Relaxed structures from a DFT study of a Si vacancy near the interface of pseudomorphic Si0.5Ge0.5 on Si(001)

They can include metastable forms and reference structures, such as a clean host or a free molecule. Learned potentials proposed many of the starting structures, and made any amorphous part.

A periodic cell (Ge60Si179, charge -1, net moment 1 μB), relaxed in HSE06:
239
Lattice="12.174 0 0 0 12.174 0 0 0 33.1968" pbc="T T T"
Ge 10.355 5.469 0.65
Ge 7.92 0.595 0.677
Si 11.602 1.818 0.66
Si 3.054 3.019 0.719
Si 6.684 4.263 0.653
Ge 1.843 6.666 0.702
Si 5.473 7.965 0.674
Ge 9.125 9.161 0.688
Ge 0.637 10.308 0.688
Si 4.278 11.572 0.716
Ge 6.08 6.107 2.041
Ge 0.03 0.02 2.103
Si 3.657 1.206 2.105
Ge 7.252 2.452 2.1
Ge 11.001 3.626 2.091
Si 2.418 4.812 2.103
Ge 9.792 7.314 2.121
Si 1.233 8.492 2.116
Si 4.898 9.762 2.088
Si 8.483 10.96 2.118
Si 1.866 0.617 3.512
Si 5.444 1.792 3.515
Ge 9.126 3.046 3.52
Si 0.628 4.259 3.517
Ge 4.232 5.475 3.495
Ge 7.9 6.732 3.523
Si 11.64 7.878 3.515
Ge 3.06 9.151 3.506
Si 6.682 10.366 3.507
Ge 10.319 11.559 3.505
Si 6.076 0 4.901
Ge 1.22 2.43 4.947
Ge 4.857 3.619 4.948
Si 0.022 6.064 4.889
Si 3.643 7.305 4.902
Si 7.28 8.566 4.896
Ge 10.991 9.7 4.906
Si 2.465 11.008 4.906
Ge 9.719 1.215 4.995
Ge 8.49 4.876 4.971
Si 7.839 0.624 6.334
Ge 1.838 6.662 6.32
Ge 5.467 7.908 6.297
Ge 9.114 9.094 6.327
Ge 0.64 10.425 6.339
Si 4.26 11.604 6.283
Si 11.569 1.821 6.384
Si 3.029 3.061 6.376
Si 6.676 4.225 6.367
Ge 10.389 5.482 6.355
Si 7.252 2.42 7.731
Si 10.982 3.63 7.739
Ge 1.19 8.527 7.749
Ge 4.839 9.784 7.711
Ge 8.539 10.994 7.731
Si 12.172 0.044 7.794
Ge 3.648 1.22 7.759
Si 2.451 4.853 7.765
Ge 6.064 6.057 7.772
Si 9.706 7.282 7.769
Ge 9.118 3.023 9.098
Si 7.907 6.701 9.141
Si 1.805 0.625 9.177
Si 5.473 1.877 9.165
Ge 0.615 4.243 9.182
Si 4.223 5.454 9.18
Ge 11.509 7.91 9.198
Ge 3.019 9.161 9.197
Ge 6.687 10.379 9.164
Si 10.37 11.556 9.152
Ge 8.498 4.879 10.543
Ge 6.093 0.072 10.597
Ge 9.725 1.185 10.573
Si 1.249 2.415 10.597
Si 4.818 3.651 10.562
Si 0.013 6.084 10.59
Ge 3.628 7.277 10.618
Ge 7.295 8.507 10.584
Si 10.896 9.765 10.571
Si 2.382 11.006 10.559
Si 7.921 0.627 12.035
Ge 11.588 1.8 12.006
Si 3.033 3.055 11.981
Ge 6.65 4.235 11.991
Ge 10.35 5.504 11.983
Si 1.778 6.661 12.015
Si 5.47 7.898 11.995
Si 9.105 9.202 11.979
Ge 0.561 10.373 11.965
Ge 4.197 11.612 11.974
Si 3.626 1.265 13.38
Si 7.311 2.425 13.409
Ge 10.934 3.651 13.44
Si 2.408 4.857 13.381
Ge 6.04 6.1 13.449
Ge 9.668 7.367 13.396
Ge 1.156 8.51 13.411
Ge 4.865 9.738 13.374
Si 8.535 10.99 13.39
Si 12.137 12.146 13.438
Ge 1.821 0.607 14.786
Ge 5.461 1.822 14.81
Si 9.072 3.066 14.817
Si 0.614 4.285 14.782
Si 4.184 5.46 14.812
Si 7.889 6.709 14.833
Ge 3.036 9.084 14.83
Ge 6.713 10.391 14.814
Si 10.32 11.56 14.811
Ge 11.456 8.003 14.905
Ge 9.69 1.216 16.215
Ge 1.206 2.474 16.211
Si 4.847 3.679 16.184
Si 8.503 4.894 16.173
Ge 12.154 6.083 16.215
Si 3.634 7.251 16.222
Si 6.054 0.003 16.255
Ge 7.277 8.523 16.272
Si 10.802 9.839 16.345
Ge 2.447 10.946 16.27
Si 6.674 4.315 17.521
Si 7.846 0.614 17.645
Si 11.538 1.849 17.597
Si 3.076 3.041 17.586
Si 10.289 5.5 17.582
Si 1.826 6.693 17.594
Si 5.402 7.922 17.618
Si 0.545 10.36 17.605
Si 4.324 11.48 17.683
Si 8.953 9.278 17.819
Si 3.681 1.198 18.928
Si 7.291 2.514 18.884
Si 10.932 3.682 18.94
Si 2.446 4.862 18.938
Si 6.08 6.095 18.92
Si 1.2 8.521 18.933
Si 12.137 0.018 18.95
Si 9.693 7.34 18.955
Si 5.042 9.698 19.107
Si 8.184 11.137 19.323
Si 3.07 9.106 20.24
Si 1.836 0.599 20.278
Si 5.531 1.811 20.258
Si 9.12 3.055 20.287
Si 0.611 4.261 20.282
Si 4.277 5.457 20.287
Si 7.879 6.716 20.308
Si 11.551 7.914 20.287
Si 10.298 11.6 20.319
Si 6.434 12.034 21.268
Si 7.2 8.646 21.458
Si 1.253 2.435 21.629
Si 4.909 3.628 21.633
Si 8.524 4.882 21.636
Si 0.006 6.088 21.639
Si 3.659 7.293 21.632
Si 10.95 9.752 21.636
Si 2.491 10.93 21.6
Si 9.801 1.265 21.671
Si 4.482 11.487 22.757
Si 7.956 0.593 22.938
Si 5.527 7.895 22.935
Si 9.061 9.12 22.902
Si 11.624 1.849 23.01
Si 3.089 3.021 22.977
Si 6.72 4.248 22.994
Si 10.355 5.479 22.991
Si 1.844 6.677 22.987
Si 0.645 10.343 22.966
Si 3.777 1.134 24.212
Si 7.33 2.406 24.318
Si 2.464 4.848 24.339
Si 6.107 6.083 24.328
Si 9.733 7.327 24.308
Si 1.238 8.516 24.333
Si 4.922 9.725 24.275
Si 8.551 10.941 24.305
Si 0.041 12.163 24.333
Si 10.986 3.664 24.356
Si 1.92 0.578 25.623
Si 5.508 1.799 25.668
Si 9.155 3.021 25.687
Si 0.642 4.259 25.706
Si 4.288 5.468 25.691
Si 7.934 6.687 25.687
Si 11.572 7.912 25.679
Si 3.086 9.136 25.655
Si 6.724 10.337 25.669
Si 10.374 11.549 25.679
Si 9.768 1.198 27.048
Si 1.279 2.406 27.013
Si 4.894 3.629 27.035
Si 8.542 4.853 27.043
Si 3.677 7.307 27.031
Si 7.325 8.515 27.044
Si 2.473 10.947 27.031
Si 6.114 12.155 27.039
Si 0.02 6.091 27.052
Si 10.977 9.732 27.052
Si 7.933 0.595 28.406
Si 11.615 1.806 28.385
Si 3.073 3.034 28.404
Si 6.716 4.24 28.405
Si 10.368 5.465 28.407
Si 1.851 6.706 28.404
Si 5.497 7.902 28.401
Si 9.146 9.124 28.411
Si 0.641 10.348 28.395
Si 4.287 11.557 28.404
Si 3.673 1.208 29.769
Si 7.32 2.416 29.775
Si 10.993 3.633 29.756
Si 2.46 4.87 29.76
Si 6.096 6.07 29.763
Si 9.747 7.291 29.769
Si 1.24 8.53 29.768
Si 4.887 9.726 29.761
Si 8.538 10.951 29.777
Si 0.037 12.167 29.768
Si 1.857 0.6 31.146
Si 5.485 1.821 31.142
Si 9.158 3.026 31.121
Si 0.641 4.249 31.124
Si 4.276 5.473 31.142
Si 7.913 6.686 31.13
Si 11.577 7.914 31.116
Si 3.067 9.13 31.134
Si 6.7 10.342 31.129
Si 10.376 11.568 31.121
Si 9.784 1.215 32.495
Si 1.252 2.431 32.509
Si 4.858 3.641 32.515
Si 8.502 4.844 32.475
Si 0.02 6.085 32.459
Si 3.682 7.312 32.499
Si 7.289 8.514 32.49
Si 10.969 9.74 32.474
Si 2.488 10.953 32.511
Si 6.068 12.157 32.495

A periodic cell (Ge60Si179), relaxed in HSE06:
239
Lattice="12.174 0 0 0 12.174 0 0 0 33.1968" pbc="T T T"
Ge 7.917 0.6 0.68
Si 11.603 1.822 0.663
Si 3.053 3.024 0.721
Si 6.68 4.269 0.659
Ge 10.356 5.475 0.655
Ge 1.844 6.673 0.705
Si 5.472 7.971 0.676
Ge 9.126 9.166 0.691
Ge 0.64 10.315 0.688
Si 4.276 11.575 0.714
Ge 6.081 6.114 2.045
Ge 0.036 0.025 2.106
Si 3.659 1.209 2.106
Ge 7.256 2.457 2.103
Ge 11.007 3.631 2.094
Si 2.422 4.817 2.106
Ge 9.798 7.321 2.124
Si 1.24 8.501 2.119
Si 4.902 9.768 2.09
Si 8.487 10.966 2.122
Si 1.873 0.618 3.518
Si 5.449 1.794 3.517
Ge 9.135 3.046 3.52
Si 0.637 4.261 3.521
Ge 4.237 5.479 3.499
Ge 7.907 6.735 3.524
Si 11.65 7.882 3.517
Ge 3.068 9.157 3.511
Si 6.689 10.369 3.51
Ge 10.327 11.56 3.508
Si 6.086 0.003 4.904
Ge 4.867 3.622 4.949
Si 0.036 6.068 4.892
Si 3.655 7.309 4.907
Si 7.292 8.569 4.898
Ge 11.005 9.703 4.911
Si 2.476 11.011 4.916
Ge 9.732 1.216 4.997
Ge 1.232 2.432 4.951
Ge 8.503 4.878 4.969
Si 7.853 0.623 6.335
Ge 1.854 6.663 6.326
Ge 5.481 7.91 6.3
Ge 9.13 9.092 6.329
Si 4.275 11.609 6.292
Si 11.584 1.817 6.388
Si 3.043 3.062 6.382
Si 6.691 4.224 6.362
Ge 10.405 5.479 6.354
Ge 0.654 10.419 6.351
Si 7.267 2.421 7.728
Si 10.999 3.628 7.74
Ge 4.857 9.786 7.716
Ge 8.558 10.993 7.73
Si 0.018 0.043 7.804
Ge 3.669 1.228 7.771
Si 2.472 4.854 7.771
Ge 6.09 6.056 7.768
Si 9.727 7.279 7.769
Ge 1.207 8.519 7.764
Ge 9.133 3.019 9.094
Si 7.933 6.695 9.141
Si 1.829 0.624 9.187
Si 5.501 1.884 9.177
Ge 0.634 4.239 9.182
Si 4.257 5.449 9.178
Ge 11.524 7.892 9.213
Ge 3.042 9.159 9.206
Ge 6.71 10.376 9.165
Si 10.388 11.55 9.155
Ge 8.523 4.873 10.545
Ge 6.122 0.072 10.598
Ge 9.739 1.184 10.567
Si 1.273 2.418 10.602
Si 4.859 3.662 10.58
Si 0.025 6.061 10.609
Ge 3.671 7.268 10.613
Ge 7.329 8.503 10.58
Si 10.917 9.756 10.574
Si 2.409 11.005 10.572
Si 7.946 0.621 12.041
Ge 11.599 1.807 11.994
Si 3.069 3.053 11.979
Ge 6.695 4.254 12.023
Ge 10.359 5.465 12.014
Si 1.821 6.636 11.991
Si 5.516 7.886 11.994
Si 9.132 9.192 11.988
Ge 0.579 10.372 11.967
Ge 4.236 11.605 11.982
Si 3.659 1.263 13.376
Si 7.343 2.42 13.421
Si 2.443 4.849 13.38
Ge 9.697 7.352 13.405
Ge 1.219 8.488 13.364
Ge 4.931 9.726 13.371
Si 8.569 10.985 13.396
Si 12.132 12.159 13.42
Ge 10.93 3.603 13.492
Ge 6.105 6.133 13.498
Ge 1.818 0.627 14.736
Ge 5.49 1.838 14.812
Si 0.643 4.263 14.775
Si 4.225 5.464 14.809
Ge 11.545 7.947 14.845
Ge 3.09 9.068 14.785
Ge 6.766 10.386 14.839
Si 10.342 11.555 14.825
Si 9.066 2.982 14.905
Si 7.959 6.756 14.92
Si 6.073 0.007 16.249
Ge 1.193 2.451 16.206
Si 4.854 3.679 16.19
Si 8.524 4.868 16.203
Ge 0.041 6.064 16.205
Si 3.7 7.264 16.208
Si 10.967 9.794 16.247
Ge 2.451 10.95 16.151
Ge 9.599 1.073 16.371
Ge 7.463 8.649 16.414
Si 6.685 4.265 17.542
Si 0.644 10.349 17.542
Si 4.242 11.577 17.546
Si 11.527 1.797 17.6
Si 3.061 3.053 17.575
Si 10.347 5.463 17.566
Si 1.886 6.7 17.586
Si 5.502 7.926 17.587
Si 7.709 0.345 17.898
Si 9.353 9.408 17.918
Si 3.641 1.219 18.92
Si 7.248 2.421 18.924
Si 10.939 3.641 18.936
Si 2.456 4.868 18.937
Si 6.112 6.09 18.927
Si 9.817 7.323 18.931
Si 1.253 8.528 18.915
Si 4.878 9.779 18.896
Si 0.001 12.131 18.908
Si 6.799 10.64 19.959
Si 10.255 11.261 19.966
Si 7.955 6.731 20.248
Si 1.816 0.592 20.275
Si 5.43 1.886 20.302
Si 9.1 3.005 20.257
Si 0.617 4.235 20.27
Si 4.279 5.5 20.284
Si 11.642 7.85 20.301
Si 3.069 9.157 20.276
Si 9.684 1.032 21.432
Si 7.377 8.701 21.43
Si 6.079 0.031 21.577
Si 1.208 2.409 21.622
Si 8.531 4.871 21.61
Si 3.682 7.335 21.621
Si 10.987 9.703 21.58
Si 2.444 10.961 21.632
Si 4.847 3.692 21.66
Si 0.051 6.042 21.653
Si 7.918 0.59 22.928
Si 11.507 1.733 22.872
Si 5.555 8.008 22.874
Si 9.145 9.141 22.927
Si 3.025 3.046 22.993
Si 6.709 4.278 22.978
Si 10.359 5.461 22.972
Si 1.866 6.694 22.993
Si 0.613 10.348 22.964
Si 4.276 11.568 22.962
Si 3.668 1.22 24.326
Si 7.329 2.429 24.305
Si 10.943 3.59 24.276
Si 6.122 6.151 24.278
Si 9.739 7.307 24.305
Si 1.221 8.522 24.326
Si 4.894 9.75 24.314
Si 8.532 10.953 24.31
Si 12.167 12.166 24.317
Si 2.446 4.871 24.352
Si 1.83 0.611 25.672
Si 5.502 1.826 25.674
Si 9.14 3.031 25.682
Si 0.594 4.236 25.661
Si 4.297 5.506 25.662
Si 7.928 6.705 25.682
Si 11.562 7.916 25.677
Si 3.059 9.134 25.671
Si 6.713 10.35 25.683
Si 10.348 11.561 25.685
Si 6.101 0.002 27.043
Si 1.229 2.436 27.04
Si 4.903 3.667 27.024
Si 8.533 4.866 27.038
Si 12.165 6.075 27.027
Si 3.661 7.309 27.037
Si 7.316 8.525 27.048
Si 10.961 9.739 27.05
Si 2.446 10.96 27.032
Si 9.749 1.213 27.053
Si 7.92 0.609 28.413
Si 11.582 1.825 28.409
Si 3.066 3.057 28.387
Si 6.713 4.258 28.41
Si 10.352 5.476 28.409
Si 1.828 6.692 28.389
Si 5.485 7.911 28.402
Si 9.135 9.134 28.417
Si 0.623 10.351 28.399
Si 4.27 11.57 28.399
Si 0.025 0.002 29.77
Si 3.665 1.228 29.758
Si 7.312 2.431 29.78
Si 10.971 3.651 29.772
Si 2.452 4.876 29.761
Si 6.091 6.084 29.767
Si 9.739 7.302 29.773
Si 1.227 8.525 29.758
Si 4.877 9.739 29.756
Si 8.529 10.962 29.78
Si 1.852 0.612 31.14
Si 5.475 1.831 31.141
Si 9.144 3.038 31.135
Si 0.634 4.256 31.128
Si 4.269 5.482 31.142
Si 7.907 6.697 31.136
Si 11.572 7.919 31.119
Si 3.057 9.132 31.126
Si 6.692 10.351 31.129
Si 10.369 11.575 31.126
Si 9.78 1.223 32.5
Si 1.249 2.437 32.511
Si 4.854 3.65 32.517
Si 8.495 4.856 32.485
Si 0.019 6.092 32.463
Si 3.68 7.322 32.499
Si 7.287 8.526 32.493
Si 10.968 9.747 32.477
Si 2.486 10.96 32.502
Si 6.064 12.167 32.495
